Relaxed structures: amorphous Ge9Se70Te21

A learned potential made each cell by melting and quenching, and DFT then relaxed it at 0 K.

A cell of the glass, with its volume free (Ge9Se70Te21), relaxed in r2SCAN+rVV10:
100
Lattice="14.7367 0 0 0 14.7367 0 0 0 14.7367" pbc="T T T"
Se 14.167 8.183 0.025
Se 3.239 14.711 0.292
Se 6.937 0.213 0.829
Ge 14.315 13.731 0.848
Se 14.501 4.558 0.904
Te 2.939 8.548 1.161
Se 11.25 9.856 1.212
Se 0.335 11.494 1.238
Se 9.65 7.142 1.261
Se 11.185 3.787 1.738
Te 6.075 12.653 1.78
Se 12.133 13.572 1.83
Se 5.945 6.175 1.905
Ge 12.874 11.318 2.125
Se 0.565 0.688 2.246
Se 8.877 3.643 2.39
Ge 8.194 5.936 2.69
Se 9.618 10.72 2.66
Se 4.763 10.388 3.085
Se 0.151 4.222 3.172
Se 4.326 1.306 3.375
Te 1.507 7.867 3.386
Se 6.558 2.079 3.585
Se 2.109 5.404 3.755
Te 4.466 13.559 3.881
Se 10.505 1.158 3.984
Te 14.19 14.288 4.275
Se 12.998 10.68 4.404
Se 10.913 7.498 4.621
Ge 10.752 9.853 4.597
Se 9.752 13.875 4.923
Te 8.311 7.013 5.076
Se 5.686 9.818 5.127
Te 12.557 1.704 5.416
Te 5.159 6.646 5.363
Te 1.68 10.825 5.399
Se 1.354 0.022 5.981
Te 10.969 4.248 5.97
Te 6.737 2.824 6.051
Se 4.611 4.205 6.055
Se 13.169 5.51 6.512
Se 0.212 8.974 6.474
Se 9.87 10.887 6.561
Te 4.363 11.207 6.952
Se 9.049 14.696 7.009
Se 12.079 11.765 7.165
Te 6.505 14.412 7.179
Se 14.556 3.832 7.285
Se 1.723 7.419 7.298
Te 0.667 12.783 7.436
Se 5.436 7.78 7.719
Se 6.697 11.904 7.883
Se 9.515 4.997 7.996
Te 3.707 1.927 8.844
Se 13.366 3.304 9.324
Se 5.431 6.085 9.273
Se 6.045 2.792 9.467
Se 3.163 5.467 9.463
Se 11.903 7.91 9.542
Se 0.198 10.048 9.515
Se 12.08 11.845 9.499
Se 3.41 12.871 9.72
Se 14.182 14.372 9.707
Se 7.209 0.708 9.767
Se 9.503 3.461 9.753
Te 1.992 7.978 9.811
Te 11.333 14.234 10.031
Se 0.159 1.827 10.213
Te 9.694 9.11 10.247
Se 8.863 12.979 10.221
Se 6.328 9.878 10.465
Se 3.225 0.299 10.714
Se 0.204 6.387 10.711
Se 8.301 7.167 10.656
Ge 4.888 11.669 11.173
Ge 13.288 7.977 11.464
Se 10.455 4.664 11.575
Se 14.446 10.044 11.827
Se 8.007 1.343 12.24
Ge 8.199 13.722 12.325
Ge 5.451 8.984 12.527
Se 3.45 10.28 12.527
Se 12.095 3.263 12.559
Se 5.055 6.656 12.838
Se 10.357 9.621 12.755
Se 11.251 11.771 12.813
Se 6.02 12.82 12.948
Te 2.712 3.699 13.047
Se 14.687 14.236 13.289
Se 12.704 6.872 13.524
Se 2.114 13.287 13.55
Te 5.278 0.977 13.654
Se 8.788 6.053 14.106
Se 1.587 7.339 14.088
Se 9.678 13.016 14.056
Se 0.743 2.802 14.38
Se 6.796 9.406 14.446
Ge 6.671 7.04 14.549
Te 11.1 2.077 14.576
Se 4.744 3.399 14.551

A cell of the glass, with its volume free (Ge9Se70Te21), relaxed in r2SCAN+rVV10:
100
Lattice="14.8583 0 0 0 14.8583 0 0 0 14.8583" pbc="T T T"
Te 9.676 12.281 0.193
Se 4.56 4.717 0.388
Te 5.604 0.544 0.65
Se 5.925 9.465 0.589
Te 9.904 6.047 0.902
Se 13.405 1.886 1.172
Te 13.972 5.298 1.235
Se 3.829 6.743 1.268
Se 6.572 4.255 1.492
Se 12.87 9.261 1.581
Se 2.546 11.454 1.621
Se 4.876 11.269 1.715
Se 1.386 14.466 1.75
Se 7.029 13.604 1.876
Se 0.73 1.831 2.093
Se 0.405 7.249 2.329
Se 11.982 0.514 2.425
Se 4.616 1.833 2.65
Se 10.064 11.418 2.675
Se 9.459 9.17 2.847
Te 14.039 11.15 2.893
Se 8.518 2.156 3.019
Se 2.36 6.14 3.026
Se 11.608 8.171 3.222
Se 1.487 10.347 3.513
Ge 7.876 14.831 3.709
Ge 10.742 1.973 3.901
Se 6.199 7.937 4.019
Se 11.391 4.229 4.101
Te 3.902 14.682 4.053
Se 13.728 3.761 4.246
Se 5.554 5.714 4.464
Se 6.598 11.199 4.726
Se 9.786 13.755 4.709
Se 14.461 14.497 4.935
Se 6.119 0.03 5.444
Se 4.471 10.44 5.442
Se 2.339 7.781 5.749
Te 13.086 12.523 5.896
Se 10.443 0.814 5.96
Te 6.787 2.644 6.04
Ge 7.318 8.102 6.152
Se 3.207 12.276 6.226
Ge 4.179 6.313 6.329
Se 14.444 4.379 6.356
Se 9.227 6.73 6.456
Se 7.967 10.382 6.463
Te 0.935 0.547 6.904
Se 13.373 8.648 6.905
Se 3.185 4.422 7.212
Se 11.398 9.824 7.386
Te 13.852 2.289 7.728
Te 7.826 4.902 7.797
Se 5.687 7.463 7.806
Se 12.082 13.734 7.92
Se 2.097 8.624 7.952
Se 4.419 13.262 8.052
Te 5.13 2.799 8.24
Se 9.537 3.178 8.692
Se 1.057 6.785 9.035
Ge 13.625 7.482 8.967
Se 6.626 0.663 9.448
Se 12.303 5.542 9.351
Ge 11.929 10.651 9.579
Se 13.265 12.613 9.637
Se 6.414 10.705 9.927
Te 4.054 11.789 10.049
Te 9.244 13.459 10.093
Se 9.755 10.965 10.541
Te 14.237 4.346 10.579
Te 2.818 0.61 10.823
Se 13.014 8.935 10.78
Se 8.837 3.317 10.937
Se 3.726 8.154 10.893
Ge 5.402 0.748 11.407
Te 4.159 4.199 11.4
Se 7.189 6.927 11.374
Ge 5.904 8.929 11.444
Se 12.123 0.476 11.601
Se 14.494 0.586 11.657
Se 2.145 2.798 12.032
Te 9.561 7.62 12.005
Se 0.51 11.69 11.951
Se 10.692 3.964 12.208
Se 14.836 6.136 12.301
Te 8.584 14.329 12.595
Se 6.085 13.736 12.743
Se 5.735 2.72 12.768
Se 3.29 7.397 13.09
Se 11.273 1.902 13.247
Ge 0.187 13.697 13.234
Se 6.353 10.377 13.292
Te 11.875 11.667 13.571
Te 0.309 9.852 13.716
Se 13.087 6.201 13.901
Se 2.729 9.405 14.224
Se 2.201 14.38 14.377
Se 9.325 8.213 14.458
Se 8.306 4.406 14.727
Se 13.322 13.404 14.811

A cell of the glass, with its volume free (Ge9Se70Te21), relaxed in r2SCAN+rVV10:
100
Lattice="14.6462 0 0 0 14.6462 0 0 0 14.6462" pbc="T T T"
Se 7.081 6.428 0.041
Se 3.719 0.934 0.227
Se 14.183 6.704 0.196
Se 12.519 0.082 0.434
Se 3.065 6.062 0.489
Se 1.639 9.944 0.876
Ge 5.609 2.146 1.122
Se 8.518 10.283 1.147
Te 14.252 13.078 1.145
Te 9.285 7.066 1.202
Se 12.591 11.08 1.245
Se 7.68 12.526 1.247
Se 0.858 3.043 1.456
Se 5.132 8.679 1.551
Se 3.852 12.562 1.804
Se 5.147 4.134 2.297
Ge 3.542 10.255 2.271
Te 12.579 2.073 2.409
Se 6.907 0.715 2.571
Se 9.356 3.682 2.759
Te 7.115 9.326 3.067
Ge 0.428 4.238 3.512
Se 11.612 8.324 3.662
Se 10.308 12.132 3.668
Te 10.34 1.372 3.847
Se 1.791 6.135 3.765
Te 7.17 3.57 4.044
Se 12.841 4.449 3.958
Te 14.001 9.138 4.046
Se 5.368 14.601 4.198
Se 3.047 10.105 4.603
Se 12 13.53 4.632
Se 1.441 2.41 4.883
Se 4.585 8.264 4.878
Te 10.177 9.978 5.005
Se 6.889 5.765 5.289
Se 0.885 12.443 5.637
Se 4.978 1.73 5.704
Te 0.443 7.222 5.671
Se 14.22 1.594 6.119
Se 4.269 4.854 6.191
Se 2.574 13.788 6.43
Te 8.655 3.763 6.78
Se 11.627 5.711 6.803
Se 5.051 8.619 7.155
Se 9.299 14.112 7.247
Te 1.857 4.346 7.291
Se 8.522 11.8 7.282
Te 11.668 13.198 7.299
Se 0.637 10.711 7.383
Se 6.216 11.971 7.495
Ge 1.093 0.606 7.679
Te 6.709 1.805 7.678
Ge 4.492 6.44 7.944
Se 10.452 2.28 8.053
Se 9.94 6.711 8.075
Se 13.086 5.333 8.646
Se 2.394 2.306 8.779
Se 2.421 10.927 8.762
Se 13.671 7.581 8.874
Se 2.493 6.049 9.181
Se 6.493 6.196 9.186
Se 14.541 13.916 9.222
Te 11.246 8.631 9.281
Se 5.075 14.605 9.574
Se 8.17 9.104 9.685
Ge 6.119 12.412 9.872
Te 8.975 1.514 10.003
Te 10.771 11.961 10.14
Se 13.38 10.938 10.252
Te 5.818 4.049 10.351
Te 1.964 12.939 10.498
Se 12.684 2.137 10.975
Se 8.438 3.807 11.043
Se 8.168 12.801 11.001
Se 4.579 11.17 11.109
Se 5.727 1.003 11.608
Te 4.417 7.693 11.993
Se 1.872 8.031 12.063
Te 7.846 9.631 12.071
Se 11.241 3.581 12.189
Se 11.011 7.412 12.159
Se 1.221 4.026 12.374
Se 11.39 13.091 12.448
Se 4.557 5.148 12.476
Se 7.548 7.043 12.477
Ge 13.321 11.695 12.451
Te 14.601 1.825 12.57
Se 3.706 1.766 12.704
Se 10.432 9.477 12.911
Se 0.719 12.757 13.09
Se 8.675 1.09 13.791
Se 6.995 2.766 13.921
Se 13.246 9.839 14.013
Se 6.514 12.903 13.951
Se 10.567 2.399 14.156
Se 4.265 12.055 14.168
Se 10.853 5.97 14.266
Ge 1.605 7.832 14.441
Ge 1.038 4.875 14.614

A cell of the glass, with its volume free (Ge9Se70Te21), relaxed in r2SCAN+rVV10:
100
Lattice="14.6574 0 0 0 14.6574 0 0 0 14.6574" pbc="T T T"
Se 0.711 4.435 0.329
Ge 2.035 12.126 0.26
Se 8.284 12.171 0.366
Se 0.032 13.437 0.35
Ge 13.133 5.263 0.498
Se 4.165 3.246 0.57
Se 5.498 10.007 0.591
Te 12.833 1.561 0.703
Se 8.416 14.443 0.852
Se 13.003 12.087 1.333
Te 4.22 5.727 1.38
Se 8.939 2.949 1.832
Se 1.638 0.814 2.264
Se 10.557 6.475 2.307
Se 2.869 11.213 2.328
Se 10.155 10.166 2.483
Se 3.301 2.449 2.624
Te 4.905 8.749 2.736
Se 12.442 5.169 2.802
Se 14.228 1.72 2.885
Se 7.148 7.629 3.219
Se 7.182 3.472 3.331
Te 10.783 2.132 3.501
Ge 11.368 8.376 3.49
Se 6.985 12.175 3.549
Se 13.772 8.671 3.6
Se 10.455 14.194 3.634
Te 12.678 12.955 3.703
Te 6.017 1.334 3.964
Se 1.232 11.435 4.02
Te 1.415 5.218 4.283
Ge 8.788 10.759 4.347
Se 7.929 8.678 5.219
Se 5.478 11.548 5.211
Se 1.936 13.319 5.267
Se 7.65 0.471 5.783
Ge 13.449 7.722 5.76
Se 11.076 7.775 5.774
Se 3.207 4.445 5.908
Se 4.102 7.391 6.006
Se 3.098 2.053 6.071
Se 14.284 5.513 6.109
Se 14.355 0.591 6.181
Se 9.851 11.874 6.152
Se 9.775 4.342 6.29
Te 12.512 2.35 6.377
Se 2.426 8.926 6.543
Se 14.298 11.1 6.851
Te 5.072 13.476 6.991
Se 8.216 5.813 7.297
Se 2.748 12.412 7.284
Se 10.774 0.743 7.402
Se 1.388 1.567 7.604
Se 7.108 1.896 7.617
Se 9.417 9.989 7.588
Te 5.82 8.304 7.742
Se 13.773 9.045 7.816
Ge 9.375 2.613 7.899
Se 9.597 7.129 8.731
Te 1.613 8.04 8.843
Se 4.592 4.643 8.874
Se 7.574 10.579 8.933
Te 14.116 13.229 8.961
Se 13.45 4.867 9.476
Se 5.453 13.076 9.613
Te 2.313 3.946 9.903
Se 9.845 3.627 10.013
Te 4.382 7.432 10.024
Te 12.262 2.755 10.317
Se 4.449 0.324 10.47
Se 0.022 0.695 10.518
Se 8.601 0.065 10.746
Te 6.295 3.633 10.712
Se 8.13 7.107 10.675
Se 13.865 11.572 10.849
Se 10.915 14.329 10.852
Se 11.528 8.843 11.04
Se 8.735 11.179 10.993
Te 1.72 11.285 11.303
Se 14.173 5.993 11.431
Se 4.784 9.625 11.565
Ge 9.221 8.958 11.748
Se 2.893 2.835 12.04
Te 2.184 14.585 11.964
Ge 12.195 6.974 12.312
Te 8.397 2.004 12.415
Se 10.336 5.587 12.68
Se 5.466 4.844 12.754
Se 11.306 13.927 13.128
Se 6.912 6.803 13.393
Se 1.495 10.181 13.548
Te 0.215 2.329 13.598
Ge 5.049 8.349 13.567
Te 10.363 11.496 13.571
Se 6.846 0.782 14.039
Se 11.507 3.93 14.006
Se 8.922 8.911 14.04
Se 3.768 13.408 14.057
Se 3.077 7.137 14.227
Se 13.124 7.541 14.443

A cell of the glass, with its volume free (Ge9Se70Te21), relaxed in r2SCAN+rVV10:
100
Lattice="14.7436 0 0 0 14.7436 0 0 0 14.7436" pbc="T T T"
Te 1.067 13.277 0.237
Se 2.877 1.786 0.275
Te 8.431 4.18 0.315
Se 7.097 0.92 0.522
Te 4.004 4.204 0.544
Te 3.967 10.535 0.505
Se 0.735 6.119 0.776
Se 11.261 6.835 0.924
Se 6.877 7.679 0.94
Se 4.631 7.138 1.173
Se 13.047 10.411 1.306
Se 13.409 1.641 1.467
Te 0.82 10.693 1.527
Se 8.71 10.468 1.583
Se 5.812 14.169 1.785
Se 10.738 14.13 1.856
Se 13.189 14.138 2.045
Ge 3.772 0.615 2.113
Se 2.12 4.824 2.2
Se 2.228 13.686 2.694
Se 7.854 7.014 3.011
Se 11.176 6.278 3.206
Te 9.916 12.216 3.235
Te 5.869 3.555 3.435
Ge 8 9.331 3.534
Te 1.439 8.172 3.643
Se 13.152 5.127 3.693
Se 3.906 2.005 4.07
Te 12.423 2.638 4.053
Te 3.944 6.752 4.094
Se 5.813 10.151 4.074
Se 8.982 1.267 4.319
Te 0.461 2.294 4.436
Se 1.974 10.188 4.963
Se 9.632 9.559 5.302
Te 7.588 3.058 5.555
Se 5.053 8.542 5.58
Se 6.715 13.481 5.889
Se 12.315 14.62 6.047
Se 2.543 5.868 6.134
Se 13.614 8.169 6.2
Se 10.648 12.978 6.204
Se 1.36 13.318 6.218
Ge 8.808 14.525 6.176
Te 8.452 6.247 6.436
Se 11.848 3.534 6.637
Se 0.402 1.756 6.88
Se 4.121 4.33 7.042
Se 8.281 8.815 7.052
Te 0.563 9.523 7.196
Se 14.447 12.069 7.296
Ge 11.487 1.461 7.681
Se 4.093 0.815 7.907
Ge 6.203 12.93 8.145
Se 9.175 1.006 8.18
Se 0.134 3.759 8.19
Se 4.167 11.697 8.245
Ge 2.756 13.639 8.169
Se 7.82 5.344 8.7
Se 8.047 11.727 9.032
Se 4.827 8.116 9.131
Se 11.758 8.313 9.107
Se 3.696 4.661 9.29
Se 5.813 0.111 9.493
Se 12.939 1.175 9.58
Se 1.876 3.153 9.645
Se 13.082 10.169 9.669
Se 0.921 7.037 9.844
Se 1.185 13.66 9.995
Se 9.658 5.577 10.204
Se 9.738 8.914 10.156
Se 10.808 3.541 10.267
Se 11.801 14.023 10.508
Ge 2.922 8.168 10.593
Se 6.54 8.053 10.747
Se 1.976 10.338 10.75
Ge 0.019 8.998 10.898
Te 8.18 13.385 10.968
Se 9.424 2.065 11.538
Se 6.518 4.192 11.577
Te 2.328 0.28 11.851
Te 0.529 4.162 12.202
Se 0.183 1.601 12.406
Se 5.104 2.594 12.495
Te 9.91 8.429 12.648
Te 5.664 9.715 12.572
Se 3.521 7.424 12.787
Se 14.35 12.091 12.76
Se 6.346 0.632 13.046
Se 13.866 8.222 12.956
Te 12.158 14.249 12.971
Te 7.506 11.781 13.131
Se 10.723 10.761 13.24
Se 10.564 1.637 13.486
Se 7.019 5.559 13.454
Ge 13.041 10.365 13.664
Se 3.313 12.581 13.849
Se 2.198 8.993 14.153
Se 14.089 4.543 14.512
Se 10.844 4.79 14.557

A cell of the glass, with its volume free (Ge9Se70Te21), relaxed in r2SCAN+rVV10:
100
Lattice="14.6432 0 0 0 14.6432 0 0 0 14.6432" pbc="T T T"
Se 7.621 1.684 0.007
Se 8.156 12.666 0.013
Se 0.361 3.52 0.076
Te 13.546 5.663 0.11
Te 11.192 0.638 0.218
Te 5.517 8.685 0.397
Se 2.945 8.698 0.519
Ge 5.861 12.287 0.616
Se 2.364 12.914 1.186
Se 6.377 3.193 1.303
Se 3.573 5.187 1.487
Se 11.86 10.182 1.744
Ge 1.722 3.716 2.036
Se 5.552 14.136 2.073
Se 12.714 1.15 2.216
Se 5.793 10.498 2.154
Se 2.745 1.594 2.26
Se 11.704 4.395 2.305
Se 14.415 6.975 2.252
Te 9.446 9.358 2.321
Te 8.204 14.008 2.349
Se 10.769 6.929 2.485
Se 0.459 12.904 2.515
Se 8.877 5.638 3.31
Te 7.037 7.33 3.505
Ge 13.461 5.284 3.6
Te 12.327 11.529 3.966
Se 0.608 3.775 4.103
Se 8.505 12.476 4.176
Te 11.429 0.544 4.322
Se 3.482 6.82 4.331
Se 2.878 9.097 4.359
Se 1.209 11.958 4.55
Se 7.675 2.375 4.828
Se 3.032 13.34 5.083
Se 10.932 2.986 5.193
Se 10.616 10.22 5.338
Se 5.66 1.342 5.366
Se 6.249 10.458 5.472
Se 2.006 0.697 5.663
Se 12.661 5.779 5.775
Te 3.984 3.341 5.928
Se 7.456 8.458 5.861
Se 13.82 7.827 6.115
Se 4.087 9.865 6.221
Te 1.958 5.874 6.26
Se 5.787 5.059 6.505
Se 9.136 5.802 6.658
Se 13.005 12.996 6.71
Ge 7.829 3.704 6.888
Se 9.516 14.539 7.09
Se 14.387 2.609 7.268
Te 11.949 9.165 7.287
Te 10.405 2.244 7.66
Se 8.518 11.136 7.779
Te 14.459 11.076 7.907
Te 0.856 0.393 8.083
Se 2.938 7.313 8.126
Se 2.239 12.216 8.326
Ge 11.26 13.412 8.316
Se 5.856 14.07 8.443
Te 0.327 4.562 8.829
Se 12.326 5.166 8.931
Se 9.177 6.537 8.877
Se 6.87 3.35 9.052
Te 0.632 8.139 9.123
Se 10.404 11.322 9.172
Se 3.24 3.782 9.272
Ge 6.881 12.084 9.254
Se 6.859 6.915 9.382
Se 5.272 10.367 9.635
Se 11.782 0.046 10.204
Te 3.026 1.034 10.152
Se 8.385 2.006 10.288
Ge 6.756 0.252 10.503
Se 6.766 8.878 10.681
Te 14.097 13.352 10.748
Te 2.491 12.798 10.803
Se 12.905 8.991 11.033
Se 2.089 9.053 11.028
Se 12.498 5.707 11.196
Se 7.84 12.899 11.27
Te 0.269 2.43 11.371
Se 2.893 4.728 11.462
Se 4.356 6.583 11.675
Se 5.094 1.049 11.98
Se 8.46 6.113 12.221
Se 12.599 3.61 12.313
Ge 0.106 8.935 12.386
Se 14.539 0.272 12.717
Se 6.152 6.074 13.137
Se 0.721 6.781 13.299
Se 4.418 11.964 13.357
Se 0.25 10.851 13.799
Se 9.758 2.596 14.103
Te 4.508 3.632 14.209
Se 9.411 6.431 14.303
Se 8.859 8.806 14.518
Ge 2.521 10.918 14.517
Se 2.989 1.487 14.584
